Relaxed structures from a DFT study of interstitial H near the interface of pseudomorphic Si0.5Ge0.5 on Si(001)

They can include metastable forms and reference structures, such as a clean host or a free molecule. Learned potentials proposed many of the starting structures, and made any amorphous part.

A periodic cell (Ge60HSi180, charge -1), relaxed in r2SCAN:
241
Lattice="12.174 0 0 0 12.174 0 0 0 33.1968" pbc="T T T"
Ge 7.913 0.597 0.695
Si 11.594 1.82 0.68
Si 3.048 3.025 0.736
Si 6.679 4.269 0.676
Ge 10.349 5.473 0.672
Ge 1.836 6.672 0.723
Si 5.469 7.967 0.694
Ge 9.121 9.164 0.706
Ge 0.633 10.311 0.703
Si 4.272 11.574 0.732
Ge 0.035 0.022 2.11
Si 3.659 1.21 2.113
Ge 7.26 2.457 2.107
Ge 11.004 3.631 2.102
Si 2.421 4.819 2.115
Ge 6.081 6.112 2.056
Ge 9.792 7.319 2.131
Si 1.234 8.5 2.129
Si 4.899 9.765 2.099
Si 8.487 10.963 2.127
Si 1.871 0.617 3.513
Si 5.455 1.798 3.51
Ge 9.136 3.045 3.519
Si 0.634 4.26 3.52
Ge 4.237 5.478 3.5
Ge 7.907 6.734 3.524
Si 11.641 7.882 3.518
Ge 3.064 9.152 3.51
Si 6.691 10.366 3.508
Ge 10.33 11.557 3.5
Si 6.096 0.007 4.889
Ge 1.234 2.431 4.939
Ge 4.874 3.621 4.939
Si 0.031 6.067 4.884
Si 3.656 7.308 4.899
Si 7.297 8.567 4.892
Ge 11.001 9.704 4.9
Si 2.476 11.008 4.902
Ge 9.744 1.211 4.977
Ge 8.507 4.877 4.958
Si 7.874 0.615 6.308
Si 6.7 4.222 6.344
Ge 10.403 5.481 6.342
Ge 1.852 6.665 6.304
Ge 5.486 7.908 6.28
Ge 9.133 9.093 6.318
Ge 0.652 10.423 6.325
Si 4.283 11.612 6.261
Si 11.588 1.819 6.367
Si 3.048 3.059 6.357
Ge 3.672 1.219 7.731
Si 7.295 2.41 7.689
Si 11.003 3.629 7.716
Si 2.478 4.855 7.732
Ge 6.098 6.056 7.739
Ge 1.212 8.529 7.724
Ge 4.873 9.794 7.671
Ge 8.565 10.993 7.715
Si 0.02 0.041 7.776
Si 9.73 7.282 7.751
Si 1.833 0.625 9.148
Si 5.523 1.857 9.104
Ge 9.146 3.018 9.069
Ge 0.643 4.244 9.141
Si 4.261 5.449 9.13
Si 7.933 6.696 9.117
Ge 3.055 9.182 9.139
Ge 6.712 10.374 9.136
Si 10.395 11.553 9.134
Ge 11.537 7.907 9.172
Ge 9.749 1.186 10.544
Si 4.887 3.635 10.483
Ge 8.534 4.871 10.508
Si 0.045 6.074 10.547
Ge 3.697 7.301 10.532
Si 10.926 9.755 10.544
Si 2.412 11.004 10.526
Ge 6.12 0.066 10.561
Si 1.272 2.422 10.554
Ge 7.326 8.504 10.553
Si 3.119 3.006 11.877
Ge 6.683 4.222 11.943
Ge 10.387 5.505 11.94
Si 1.852 6.699 11.892
Si 9.135 9.19 11.947
Ge 0.595 10.368 11.926
Ge 4.225 11.608 11.938
Si 7.942 0.622 11.999
Ge 11.619 1.807 11.965
Si 5.504 7.896 11.955
Si 2.772 4.946 13.089
Si 3.644 1.255 13.344
Ge 1.232 8.488 13.332
Ge 4.894 9.733 13.326
Si 8.559 10.982 13.348
Si 7.306 2.412 13.367
Ge 10.876 3.629 13.394
Ge 6.099 6.094 13.39
Ge 9.704 7.351 13.356
Si 12.152 12.148 13.38
H 1.512 4.527 14.037
Ge 1.819 0.617 14.727
Ge 5.464 1.826 14.77
Si 9.052 3.045 14.786
Si 4.277 5.474 14.79
Si 7.933 6.673 14.791
Ge 11.546 7.96 14.79
Ge 3.072 9.086 14.782
Ge 6.734 10.383 14.763
Si 10.35 11.557 14.754
Si 0.303 4.182 15.027
Si 6.073 0.003 16.192
Ge 9.711 1.208 16.161
Si 4.852 3.664 16.172
Si 8.503 4.863 16.168
Si 3.644 7.255 16.188
Ge 7.309 8.496 16.187
Si 10.934 9.787 16.188
Ge 2.435 10.953 16.196
Ge 1.199 2.396 16.259
Ge 12.121 6.129 16.267
Si 6.675 4.269 17.537
Si 7.875 0.597 17.567
Si 11.519 1.797 17.613
Si 3.072 3.063 17.577
Si 10.271 5.467 17.602
Si 1.847 6.697 17.591
Si 5.445 7.892 17.561
Si 9.143 9.141 17.571
Si 0.573 10.354 17.569
Si 4.278 11.571 17.573
Si 3.652 1.22 18.926
Si 7.287 2.442 18.909
Si 10.929 3.646 18.944
Si 2.432 4.867 18.943
Si 6.072 6.08 18.923
Si 9.709 7.311 18.948
Si 1.201 8.527 18.925
Si 4.855 9.728 18.919
Si 8.504 10.953 18.931
Si 12.147 12.157 18.958
Si 1.818 0.611 20.286
Si 5.472 1.832 20.288
Si 9.104 3.039 20.295
Si 0.593 4.257 20.29
Si 4.256 5.478 20.297
Si 7.885 6.703 20.299
Si 11.553 7.904 20.291
Si 3.028 9.137 20.285
Si 6.68 10.336 20.288
Si 10.32 11.555 20.309
Si 1.205 2.433 21.648
Si 8.506 4.872 21.648
Si 3.64 7.309 21.648
Si 2.425 10.96 21.649
Si 6.077 12.172 21.642
Si 9.72 1.215 21.655
Si 4.862 3.652 21.656
Si 12.164 6.082 21.651
Si 7.283 8.521 21.661
Si 10.938 9.726 21.653
Si 7.898 0.603 23.01
Si 11.553 1.825 23.006
Si 3.032 3.044 23.007
Si 6.687 4.261 23.014
Si 10.336 5.476 23.006
Si 1.817 6.696 23.007
Si 5.46 7.915 23.016
Si 9.117 9.121 23.014
Si 0.596 10.347 23.003
Si 4.253 11.568 23.006
Si 12.163 -0.001 24.366
Si 3.644 1.219 24.365
Si 7.296 2.432 24.369
Si 10.947 3.652 24.368
Si 2.426 4.87 24.366
Si 6.077 6.087 24.371
Si 9.729 7.298 24.374
Si 1.207 8.523 24.365
Si 4.858 9.742 24.369
Si 8.512 10.952 24.37
Si 1.817 0.611 25.723
Si 5.47 1.825 25.725
Si 9.124 3.04 25.729
Si 0.6 4.265 25.726
Si 4.252 5.476 25.727
Si 7.905 6.691 25.732
Si 11.557 7.914 25.73
Si 3.033 9.133 25.725
Si 6.687 10.345 25.728
Si 10.339 11.564 25.729
Si 9.736 1.216 27.089
Si 1.214 2.439 27.083
Si 4.866 3.65 27.087
Si 8.516 4.864 27.089
Si 12.169 6.089 27.088
Si 3.644 7.305 27.081
Si 7.299 8.519 27.087
Si 10.95 9.74 27.088
Si 2.428 10.96 27.081
Si 6.081 12.173 27.084
Si 7.906 0.607 28.444
Si 11.567 1.827 28.444
Si 3.041 3.046 28.445
Si 6.692 4.254 28.449
Si 10.344 5.476 28.446
Si 1.823 6.7 28.447
Si 5.471 7.906 28.439
Si 9.123 9.131 28.447
Si 0.607 10.354 28.441
Si 4.255 11.566 28.441
Si 0.011 0.005 29.805
Si 3.65 1.218 29.802
Si 7.299 2.427 29.811
Si 10.96 3.651 29.807
Si 2.439 4.875 29.804
Si 6.079 6.081 29.803
Si 9.73 7.303 29.804
Si 1.218 8.532 29.802
Si 4.867 9.734 29.791
Si 8.518 10.96 29.807
Si 1.837 0.606 31.175
Si 5.467 1.827 31.171
Si 9.132 3.037 31.162
Si 0.621 4.255 31.161
Si 4.261 5.479 31.175
Si 7.9 6.697 31.162
Si 11.562 7.919 31.15
Si 3.05 9.133 31.161
Si 6.685 10.349 31.156
Si 10.356 11.574 31.154
Si 9.771 1.221 32.521
Si 1.24 2.436 32.535
Si 4.85 3.648 32.542
Si 8.49 4.856 32.507
Si 0.01 6.092 32.49
Si 3.671 7.319 32.526
Si 7.281 8.524 32.516
Si 10.96 9.746 32.5
Si 2.477 10.958 32.531
Si 6.059 12.165 32.518

A periodic cell (Ge60HSi180, charge +1), relaxed in r2SCAN:
241
Lattice="12.174 0 0 0 12.174 0 0 0 33.1968" pbc="T T T"
Ge 7.909 0.592 0.696
Si 11.589 1.815 0.681
Si 3.044 3.019 0.736
Si 6.674 4.262 0.678
Ge 10.345 5.468 0.671
Ge 1.833 6.667 0.72
Si 5.465 7.961 0.693
Ge 9.117 9.159 0.705
Ge 0.629 10.306 0.703
Si 4.268 11.569 0.731
Ge 0.027 0.015 2.11
Si 3.653 1.204 2.115
Ge 7.25 2.449 2.109
Ge 10.995 3.625 2.1
Si 2.413 4.813 2.114
Ge 6.074 6.105 2.055
Ge 9.784 7.312 2.128
Si 1.227 8.492 2.124
Si 4.893 9.758 2.098
Si 8.481 10.957 2.127
Si 1.863 0.607 3.512
Si 5.446 1.786 3.515
Ge 9.127 3.038 3.517
Si 0.625 4.252 3.518
Ge 4.23 5.471 3.497
Ge 7.9 6.725 3.524
Si 11.634 7.87 3.512
Ge 3.057 9.141 3.504
Si 6.683 10.355 3.508
Ge 10.322 11.549 3.5
Ge 1.223 2.421 4.936
Ge 4.864 3.614 4.936
Si 0.021 6.058 4.883
Si 3.647 7.3 4.895
Si 7.287 8.556 4.893
Ge 10.988 9.689 4.894
Si 2.465 10.994 4.896
Si 6.083 12.165 4.893
Ge 9.732 1.205 4.976
Ge 8.496 4.869 4.958
Si 7.862 0.602 6.307
Si 6.686 4.215 6.344
Ge 10.392 5.473 6.34
Ge 1.842 6.655 6.3
Ge 5.473 7.897 6.281
Ge 9.123 9.082 6.315
Ge 0.641 10.4 6.314
Si 4.268 11.584 6.264
Si 11.575 1.811 6.365
Si 3.038 3.048 6.35
Ge 3.66 1.205 7.721
Si 7.287 2.403 7.685
Si 10.989 3.622 7.717
Si 2.464 4.843 7.728
Ge 6.085 6.048 7.744
Si 9.719 7.272 7.75
Ge 1.201 8.513 7.725
Ge 4.854 9.77 7.691
Ge 8.552 10.98 7.712
Si 12.169 0.016 7.754
Si 1.817 0.577 9.114
Si 5.516 1.825 9.095
Ge 9.131 3.013 9.072
Ge 0.633 4.247 9.139
Si 4.239 5.439 9.132
Si 7.92 6.69 9.116
Ge 6.705 10.356 9.135
Si 10.379 11.543 9.132
Ge 11.526 7.9 9.17
Ge 3.035 9.139 9.162
Ge 9.737 1.18 10.541
Si 1.215 2.369 10.503
Si 4.908 3.623 10.461
Ge 8.512 4.869 10.508
Si 10.912 9.749 10.546
Si 2.402 10.982 10.523
Ge 6.122 0.048 10.562
Si 0.02 6.072 10.557
Ge 3.675 7.259 10.573
Ge 7.319 8.494 10.555
Si 3.161 2.732 11.721
Ge 10.358 5.503 11.942
Si 1.795 6.718 11.94
Ge 0.575 10.389 11.924
Ge 4.231 11.563 11.929
Si 7.939 0.615 12.002
Ge 11.595 1.807 11.973
Ge 6.674 4.212 11.958
Si 5.5 7.882 11.959
Si 9.123 9.187 11.953
H 2.801 3.988 12.635
Ge 4.897 9.71 13.344
Si 3.673 1.186 13.38
Si 7.342 2.418 13.373
Ge 10.947 3.667 13.396
Ge 6.063 6.081 13.399
Ge 9.685 7.35 13.362
Ge 1.201 8.536 13.355
Si 8.559 10.982 13.354
Si 12.149 12.161 13.386
Si 2.327 5.168 13.598
Ge 1.811 0.624 14.746
Ge 5.495 1.844 14.778
Si 9.101 3.068 14.78
Si 0.566 4.286 14.825
Si 7.905 6.672 14.791
Ge 11.526 7.964 14.807
Ge 3.063 9.101 14.798
Ge 6.736 10.388 14.77
Si 10.349 11.566 14.759
Si 4.262 5.511 14.861
Si 6.084 0.012 16.199
Ge 9.724 1.226 16.162
Ge 1.226 2.47 16.209
Si 4.859 3.672 16.191
Si 8.512 4.872 16.166
Ge 12.157 6.111 16.233
Si 3.658 7.304 16.239
Ge 7.315 8.505 16.194
Si 10.938 9.801 16.195
Ge 2.441 10.969 16.211
Si 6.692 4.279 17.542
Si 7.889 0.612 17.569
Si 11.549 1.838 17.581
Si 3.075 3.067 17.588
Si 10.299 5.471 17.583
Si 1.844 6.713 17.602
Si 5.469 7.922 17.593
Si 9.15 9.153 17.576
Si 0.578 10.365 17.576
Si 4.289 11.585 17.582
Si 12.166 0.016 18.937
Si 3.663 1.231 18.938
Si 7.296 2.451 18.916
Si 10.941 3.659 18.939
Si 2.442 4.881 18.95
Si 6.087 6.09 18.932
Si 9.736 7.318 18.932
Si 1.208 8.543 18.937
Si 4.87 9.754 18.941
Si 8.513 10.968 18.932
Si 1.826 0.622 20.288
Si 5.483 1.843 20.296
Si 9.117 3.05 20.292
Si 0.603 4.269 20.29
Si 4.268 5.488 20.303
Si 7.91 6.709 20.291
Si 11.563 7.916 20.295
Si 3.038 9.15 20.294
Si 6.696 10.355 20.299
Si 10.339 11.578 20.293
Si 1.214 2.444 21.65
Si 10.951 9.747 21.648
Si 6.088 0.012 21.652
Si 9.73 1.226 21.654
Si 4.872 3.662 21.661
Si 8.519 4.88 21.65
Si 0.001 6.093 21.654
Si 3.651 7.319 21.651
Si 7.302 8.529 21.657
Si 2.432 10.973 21.654
Si 7.91 0.614 23.016
Si 11.561 1.834 23.009
Si 3.04 3.052 23.01
Si 6.698 4.271 23.016
Si 10.347 5.484 23.01
Si 1.827 6.704 23.01
Si 5.476 7.922 23.013
Si 9.13 9.136 23.012
Si 0.603 10.357 23.008
Si 4.26 11.577 23.009
Si 12.169 0.008 24.369
Si 3.65 1.227 24.369
Si 7.305 2.442 24.372
Si 10.956 3.659 24.37
Si 2.434 4.878 24.37
Si 6.086 6.095 24.373
Si 9.739 7.309 24.371
Si 1.214 8.531 24.367
Si 4.868 9.749 24.368
Si 8.52 10.961 24.372
Si 1.823 0.617 25.725
Si 5.477 1.832 25.727
Si 9.132 3.046 25.731
Si 0.608 4.27 25.728
Si 4.26 5.481 25.729
Si 7.914 6.699 25.73
Si 11.564 7.919 25.73
Si 3.041 9.137 25.724
Si 6.693 10.351 25.728
Si 10.345 11.57 25.731
Si 6.085 0.003 27.084
Si 9.739 1.221 27.092
Si 1.218 2.443 27.086
Si 4.871 3.655 27.088
Si 8.521 4.87 27.09
Si 12.173 6.094 27.09
Si 3.648 7.309 27.082
Si 7.303 8.524 27.087
Si 10.954 9.744 27.09
Si 2.433 10.964 27.081
Si 7.908 0.61 28.445
Si 11.57 1.829 28.447
Si 3.045 3.048 28.445
Si 6.696 4.257 28.449
Si 10.347 5.479 28.448
Si 1.826 6.702 28.447
Si 5.475 7.908 28.439
Si 9.126 9.134 28.449
Si 0.612 10.355 28.442
Si 4.259 11.568 28.441
Si 0.012 0.005 29.805
Si 3.65 1.219 29.803
Si 7.299 2.428 29.812
Si 10.96 3.652 29.808
Si 2.44 4.875 29.805
Si 6.08 6.083 29.803
Si 9.73 7.303 29.805
Si 1.219 8.533 29.803
Si 4.868 9.735 29.792
Si 8.518 10.962 29.808
Si 1.837 0.605 31.175
Si 5.466 1.826 31.172
Si 9.132 3.035 31.162
Si 0.621 4.253 31.161
Si 4.261 5.478 31.175
Si 7.9 6.694 31.163
Si 11.562 7.917 31.151
Si 3.05 9.132 31.161
Si 6.684 10.347 31.156
Si 10.356 11.572 31.154
Si 9.767 1.219 32.523
Si 1.237 2.433 32.536
Si 4.847 3.645 32.542
Si 8.486 4.852 32.508
Si 0.007 6.089 32.49
Si 3.669 7.316 32.525
Si 7.279 8.521 32.516
Si 10.956 9.744 32.501
Si 2.474 10.955 32.532
Si 6.057 12.162 32.519

A periodic cell (Ge60HSi180, net moment 1 μB), relaxed in r2SCAN:
241
Lattice="12.174 0 0 0 12.174 0 0 0 33.1968" pbc="T T T"
Ge 7.911 0.59 0.698
Si 11.592 1.812 0.682
Si 3.046 3.017 0.738
Si 6.675 4.261 0.679
Ge 10.345 5.463 0.67
Ge 1.836 6.663 0.721
Si 5.467 7.958 0.693
Ge 9.119 9.156 0.705
Ge 0.633 10.303 0.703
Si 4.27 11.566 0.732
Ge 0.033 0.011 2.109
Si 3.656 1.201 2.116
Ge 7.253 2.447 2.112
Ge 10.998 3.622 2.102
Si 2.417 4.811 2.116
Ge 6.076 6.104 2.057
Ge 9.785 7.307 2.126
Si 1.23 8.488 2.125
Si 4.896 9.755 2.099
Si 8.485 10.954 2.127
Si 1.867 0.603 3.515
Si 5.449 1.783 3.518
Ge 9.13 3.034 3.52
Si 0.629 4.248 3.521
Ge 4.233 5.468 3.501
Ge 7.902 6.722 3.526
Si 11.635 7.862 3.51
Ge 3.061 9.137 3.506
Si 6.688 10.352 3.509
Ge 10.329 11.542 3.498
Ge 1.227 2.417 4.939
Ge 4.868 3.611 4.94
Si 0.026 6.053 4.886
Si 3.65 7.296 4.9
Si 7.289 8.554 4.897
Ge 10.99 9.678 4.891
Si 2.469 10.989 4.898
Si 6.086 12.159 4.894
Ge 9.741 1.198 4.972
Ge 8.501 4.866 4.961
Si 7.873 0.595 6.301
Si 6.693 4.211 6.346
Ge 10.397 5.468 6.344
Ge 1.846 6.649 6.306
Ge 5.477 7.895 6.286
Ge 9.127 9.076 6.319
Ge 0.641 10.387 6.309
Si 4.271 11.581 6.268
Si 11.58 1.804 6.366
Si 3.042 3.043 6.355
Si -0.001 0.001 7.745
Ge 3.664 1.199 7.728
Si 7.299 2.392 7.677
Si 10.997 3.617 7.72
Si 2.468 4.838 7.735
Ge 6.087 6.044 7.746
Ge 1.205 8.508 7.731
Ge 4.854 9.766 7.698
Ge 8.555 10.976 7.714
Si 9.725 7.268 7.756
Si 1.811 0.568 9.108
Si 5.53 1.824 9.089
Ge 9.136 3.009 9.071
Ge 0.637 4.239 9.147
Si 4.246 5.432 9.137
Si 7.924 6.684 9.118
Ge 6.707 10.353 9.14
Si 10.384 11.541 9.131
Ge 11.532 7.894 9.18
Ge 3.036 9.132 9.174
Si 4.912 3.605 10.449
Ge 9.746 1.18 10.544
Si 1.23 2.352 10.49
Ge 8.515 4.863 10.512
Si 10.916 9.751 10.548
Si 2.405 10.983 10.525
Ge 6.121 0.047 10.563
Si 0.035 6.068 10.566
Ge 3.67 7.245 10.581
Ge 7.32 8.487 10.559
Si 3.17 2.721 11.678
Ge 10.363 5.502 11.944
Ge 0.575 10.398 11.928
Ge 4.233 11.556 11.934
Si 7.942 0.616 11.999
Ge 11.606 1.821 11.97
Ge 6.669 4.208 11.952
Si 1.8 6.71 11.965
Si 5.502 7.867 11.962
Si 9.125 9.187 11.954
H 2.759 3.961 12.648
Si 3.673 1.192 13.35
Ge 1.203 8.538 13.348
Ge 4.899 9.7 13.339
Si 12.149 0 13.385
Si 7.341 2.419 13.371
Ge 10.956 3.673 13.404
Ge 6.057 6.069 13.405
Ge 9.687 7.35 13.365
Si 8.559 10.983 13.353
Si 2.32 5.181 13.636
Ge 1.819 0.639 14.734
Ge 5.483 1.849 14.766
Si 9.1 3.075 14.777
Si 0.563 4.314 14.84
Si 7.9 6.673 14.79
Ge 11.532 7.965 14.807
Ge 3.063 9.1 14.796
Ge 6.733 10.387 14.767
Si 10.35 11.572 14.757
Si 4.249 5.523 14.869
Si 6.08 0.018 16.189
Ge 9.722 1.232 16.16
Ge 1.218 2.48 16.2
Si 4.856 3.679 16.183
Si 8.507 4.876 16.169
Ge 12.137 6.112 16.247
Si 3.663 7.309 16.243
Ge 7.312 8.507 16.195
Si 10.937 9.803 16.191
Ge 2.441 10.977 16.199
Si 6.685 4.282 17.541
Si 7.884 0.618 17.564
Si 11.548 1.844 17.579
Si 3.071 3.072 17.58
Si 10.283 5.483 17.596
Si 1.839 6.717 17.596
Si 5.466 7.934 17.601
Si 9.148 9.158 17.575
Si 0.579 10.371 17.569
Si 4.286 11.591 17.577
Si 12.163 0.021 18.933
Si 3.659 1.238 18.933
Si 7.292 2.456 18.913
Si 10.934 3.664 18.938
Si 2.439 4.885 18.944
Si 6.083 6.096 18.931
Si 9.723 7.326 18.941
Si 1.207 8.547 18.932
Si 4.87 9.766 18.944
Si 8.509 10.975 18.929
Si 1.824 0.626 20.284
Si 5.479 1.848 20.293
Si 9.113 3.052 20.291
Si 0.6 4.272 20.286
Si 4.263 5.492 20.3
Si 7.9 6.716 20.297
Si 11.56 7.921 20.292
Si 3.035 9.155 20.291
Si 6.694 10.365 20.301
Si 10.336 11.582 20.289
Si 1.211 2.447 21.646
Si 8.515 4.884 21.649
Si 3.647 7.324 21.648
Si 10.947 9.751 21.646
Si 6.086 0.019 21.653
Si 9.727 1.229 21.653
Si 4.868 3.667 21.658
Si 12.171 6.096 21.651
Si 7.294 8.536 21.66
Si 2.428 10.977 21.651
Si 7.909 0.619 23.017
Si 11.559 1.837 23.007
Si 3.037 3.055 23.007
Si 6.695 4.274 23.015
Si 10.344 5.486 23.008
Si 1.824 6.707 23.007
Si 5.469 7.927 23.014
Si 9.126 9.139 23.012
Si 0.6 10.36 23.006
Si 4.257 11.581 23.008
Si 12.166 0.01 24.368
Si 3.647 1.23 24.367
Si 7.304 2.446 24.373
Si 10.954 3.661 24.369
Si 2.432 4.88 24.367
Si 6.082 6.098 24.371
Si 9.737 7.311 24.369
Si 1.211 8.533 24.365
Si 4.863 9.753 24.369
Si 8.517 10.963 24.372
Si 1.822 0.619 25.724
Si 5.476 1.833 25.726
Si 9.131 3.049 25.73
Si 0.606 4.271 25.727
Si 4.258 5.483 25.727
Si 7.912 6.7 25.729
Si 11.562 7.921 25.728
Si 3.038 9.139 25.724
Si 6.691 10.352 25.728
Si 10.343 11.572 25.73
Si 6.083 0.005 27.084
Si 9.738 1.222 27.092
Si 1.216 2.445 27.085
Si 4.87 3.656 27.087
Si 8.521 4.872 27.09
Si 12.172 6.095 27.089
Si 3.646 7.31 27.081
Si 7.302 8.525 27.087
Si 10.953 9.745 27.09
Si 2.431 10.965 27.081
Si 7.907 0.61 28.445
Si 11.569 1.83 28.446
Si 3.045 3.048 28.445
Si 6.696 4.257 28.449
Si 10.347 5.48 28.448
Si 1.826 6.702 28.447
Si 5.474 7.908 28.438
Si 9.125 9.134 28.449
Si 0.61 10.355 28.442
Si 4.258 11.568 28.441
Si 0.012 0.005 29.806
Si 3.65 1.219 29.803
Si 7.299 2.428 29.811
Si 10.96 3.652 29.808
Si 2.44 4.875 29.804
Si 6.08 6.082 29.802
Si 9.731 7.304 29.805
Si 1.219 8.533 29.803
Si 4.868 9.735 29.791
Si 8.518 10.962 29.807
Si 1.838 0.604 31.175
Si 5.467 1.825 31.172
Si 9.132 3.033 31.161
Si 0.622 4.252 31.162
Si 4.261 5.477 31.175
Si 7.9 6.692 31.162
Si 11.563 7.916 31.151
Si 3.052 9.131 31.161
Si 6.685 10.346 31.156
Si 10.357 11.571 31.154
Si 9.768 1.218 32.523
Si 1.238 2.432 32.537
Si 4.848 3.644 32.543
Si 8.486 4.85 32.507
Si 0.008 6.087 32.491
Si 3.67 7.314 32.525
Si 7.28 8.519 32.515
Si 10.958 9.743 32.501
Si 2.477 10.954 32.531
Si 6.058 12.161 32.519
